Computed properties of Ta2ReTe3S3 (Cm)

This crystal was modelled from Ta2WTe6 (C2/m; itself a constructed crystal) by replacing 50% of the Te by S in an ordered pattern, then replacing W by Re.

Structure relaxed by r2SCAN+D3(BJ) in the program VASP. Relaxed separately: rev-vdW-DF2 (VASP) and optPBE-vdW (VASP).

Computing times, on virtual CPUs of a shared Intel Xeon server
Method | k-points | One run
r2SCAN+D3(BJ) (VASP) | 9×9×9 | 4.1 min on 8 CPUs
rev-vdW-DF2 (VASP) | 9×9×9 | 2.7 min on 8 CPUs
optPBE-vdW (VASP) | 9×9×9 | 3.4 min on 6 CPUs
One run is the wall time to compute the 9-atom cell from scratch, at fixed geometry with those k-points, plus any analysis of its bands, orbitals and charges, which differs between methods.

A machine-learned potential finds that this structure, once disturbed, distorts and gains at least 29 meV per atom. The formation energy's elemental references include the S8 molecule. optPBE-vdW is a nonlocal van der Waals functional whose exchange was fitted to molecular dimers. The density of states is a broadened average over interpolated bands, and can be 20% or more from the value at the Fermi level itself.

The crystal is monoclinic (Cm). Its primitive cell in POSCAR format:
Ta2ReTe3S3
1.0
0 -3.4501 0
-7.0466 1.725 0.1739
-2.8017 1.725 -8.3974
S Te Ta Re
3 3 2 1
Direct
0.9861 0.2506 0.7217
0.2886 0.1734 0.4038
0.3692 0.7865 0.9518
0.9876 0.704 0.2712
0.6836 0.7467 0.6204
0.6688 0.3044 0.0332
0.6457 0.9967 0.2947
0.3634 0.02 0.7068
0.0071 0.0178 0.9964

Property | Method and value
Formation energy (eV/atom) | r2SCAN+D3(BJ) gives −0.650, rev-vdW-DF2 gives −0.591, optPBE-vdW gives −0.586
Volume per atom (Å³) | r2SCAN+D3(BJ) gives 22.87, rev-vdW-DF2 gives 22.69, optPBE-vdW gives 24.02
Density of states at E_F (states/eV per atom) | r2SCAN+D3(BJ) gives 0.29, rev-vdW-DF2 gives 0.34, optPBE-vdW gives 0.35

It has no band gap in r2SCAN+D3(BJ).